Relaxed structures from a DFT study of a free-standing 0.61 nm diameter [111] nanowire of W (Im-3m); 5 atoms per repeat

They can include metastable forms, forms that only their symmetry keeps from distorting, and reference structures, such as a clean host or a free molecule. Many lattices were held, and may come from another functional.

A wire (5 W atoms), relaxed in PBEsol:
5
Lattice="2.7477 0 0 0 16.5 0 0 -8.25 14.2894" pbc="T F F"
W 0.017 4.103 6.28
W 1.043 6.422 6.289
W 1.738 1.787 6.408
W 1.825 5.394 8.341
W 0.958 2.919 8.406

A wire (5 W atoms), relaxed in r2SCAN:
5
Lattice="2.7477 0 0 0 16.5 0 0 -8.25 14.2894" pbc="T F F"
W 1.722 1.791 6.343
W 0 4.125 6.281
W 1.025 6.459 6.343
W 0.936 2.878 8.378
W 1.811 5.372 8.378
